Relaxed structures: P63/mmc Mg(0001) on I4/mmm TaNi2(001)

8 cells of Mg(0001) on 7 of TaNi2(001), with [11-20] along [010]; the film is strained by +0.8% and −0.2% in the plane and +0.0% along its normal. The learned potential PET-MAD placed the film on the substrate, for up to three pairs of terminations. DFT then relaxed up to 6 Å on each side of the interface, with the rest of the substrate held and the rest of the film rigid, and the same atoms of each slab alone.

The interface (Mg40Ni42Ta21), relaxed in r2SCAN+rVV10:
103
Lattice="3.1348 0 0 0 21.9437 0 0 0 35.84" pbc="T T F"
Ni 1.562 1.565 6.631
Ni 1.562 4.7 6.631
Ni 1.562 7.835 6.631
Ni 1.562 10.97 6.631
Ni 1.562 14.105 6.631
Ni 1.562 17.239 6.631
Ni 1.562 20.374 6.631
Ta 3.13 3.131 7.857
Ta 3.13 6.266 7.857
Ta 3.13 9.401 7.857
Ta 3.13 12.536 7.857
Ta 3.13 15.671 7.857
Ta 3.13 18.805 7.857
Ta 3.13 21.94 7.857
Ni 1.565 1.569 9.21
Ni 1.565 4.704 9.21
Ni 1.565 7.838 9.21
Ni 1.565 10.973 9.21
Ni 1.565 14.108 9.21
Ni 1.565 17.243 9.21
Ni 1.565 20.378 9.21
Ni 3.133 0.001 10.475
Ni 3.133 3.136 10.475
Ni 3.133 6.27 10.475
Ni 3.133 9.405 10.475
Ni 3.133 12.54 10.475
Ni 3.133 15.675 10.475
Ni 3.133 18.81 10.475
Ta 1.567 1.567 11.781
Ta 1.567 4.702 11.781
Ta 1.567 7.837 11.781
Ta 1.567 10.972 11.781
Ta 1.567 14.107 11.781
Ta 1.567 17.241 11.781
Ta 1.567 20.376 11.781
Ni 0 3.135 13.078
Ni 0 6.292 13.077
Ni 0 9.404 13.084
Ni 0 12.52 13.077
Ni 0 15.673 13.077
Ni 0 18.833 13.119
Ni 0 21.927 13.12
Ni 1.567 4.771 14.343
Ni 1.567 14.048 14.347
Ni 1.567 1.534 14.39
Ni 1.567 7.855 14.372
Ni 1.567 10.952 14.366
Ni 1.567 17.27 14.375
Ni 1.567 20.387 14.47
Ta 0 3.219 15.594
Ta 3.134 15.606 15.593
Ta 3.134 6.313 15.66
Ta 3.134 9.405 15.665
Ta 3.134 12.492 15.652
Ta 3.134 0.048 15.806
Ta 3.134 18.776 15.768
Ni 1.567 1.854 16.897
Ni 1.567 14.015 16.942
Ni 1.567 16.998 16.889
Ni 1.567 4.787 16.957
Ni 1.567 7.864 16.984
Ni 1.567 10.949 16.978
Ni 1.567 20.368 17.009
Mg 3.134 15.35 18.627
Mg 3.134 3.344 18.663
Mg 3.134 6.397 18.652
Mg 3.134 9.408 18.674
Mg 3.134 12.424 18.663
Mg 1.566 0.669 19.008
Mg 3.134 20.198 19.044
Mg 1.566 17.79 19.178
Mg 1.567 8.141 21.219
Mg 1.567 13.761 21.227
Mg 1.567 2.748 21.423
Mg 0 10.966 21.438
Mg 3.134 5.421 21.498
Mg 3.134 16.527 21.528
Mg 3.134 0.07 21.568
Mg 1.567 19.314 21.607
Mg 1.567 0.962 24.03
Mg 3.134 3.705 24.03
Mg 1.567 6.448 24.03
Mg 3.134 9.191 24.03
Mg 1.567 11.934 24.03
Mg 3.134 14.677 24.03
Mg 1.567 17.42 24.03
Mg 3.134 20.163 24.03
Mg 3.134 0.036 26.624
Mg 1.567 2.779 26.624
Mg 3.134 5.522 26.624
Mg 1.567 8.265 26.624
Mg 3.134 11.008 26.624
Mg 1.567 13.751 26.624
Mg 3.134 16.494 26.624
Mg 1.567 19.237 26.624
Mg 1.566 0.962 29.237
Mg 3.133 3.705 29.237
Mg 1.566 6.448 29.237
Mg 3.133 9.191 29.237
Mg 1.566 11.934 29.237
Mg 3.133 14.677 29.237
Mg 1.566 17.419 29.237
Mg 3.133 20.163 29.237

The strained slab of P63/mmc Mg(0001) alone (Mg40), relaxed in r2SCAN+rVV10:
40
Lattice="3.1348 0 0 0 21.9437 0 0 0 24" pbc="T T F"
Mg 1.564 0.97 6.795
Mg 3.132 3.71 6.797
Mg 1.564 6.453 6.797
Mg 3.128 9.195 6.796
Mg 1.564 11.939 6.796
Mg 3.13 14.683 6.799
Mg 1.562 17.421 6.797
Mg 3.131 20.168 6.794
Mg 0 0.034 9.407
Mg 1.567 2.778 9.41
Mg 3.134 5.523 9.411
Mg 1.565 8.267 9.41
Mg 3.132 11.009 9.41
Mg 1.567 13.752 9.412
Mg 3.134 16.496 9.411
Mg 1.568 19.238 9.409
Mg 1.567 0.968 11.999
Mg 3.134 3.711 11.999
Mg 1.567 6.454 11.999
Mg 3.134 9.197 11.999
Mg 1.567 11.94 11.999
Mg 3.134 14.683 11.999
Mg 1.567 17.426 11.999
Mg 3.134 20.169 11.999
Mg 0 0.043 14.592
Mg 1.567 2.785 14.592
Mg 0 5.529 14.592
Mg 1.567 8.271 14.592
Mg 0 11.014 14.592
Mg 1.567 13.757 14.592
Mg 0 16.5 14.592
Mg 1.567 19.243 14.592
Mg 1.566 0.968 17.206
Mg 3.134 3.711 17.206
Mg 1.566 6.454 17.206
Mg 3.134 9.197 17.206
Mg 1.566 11.94 17.206
Mg 3.134 14.683 17.206
Mg 1.566 17.426 17.206
Mg 3.134 20.169 17.206
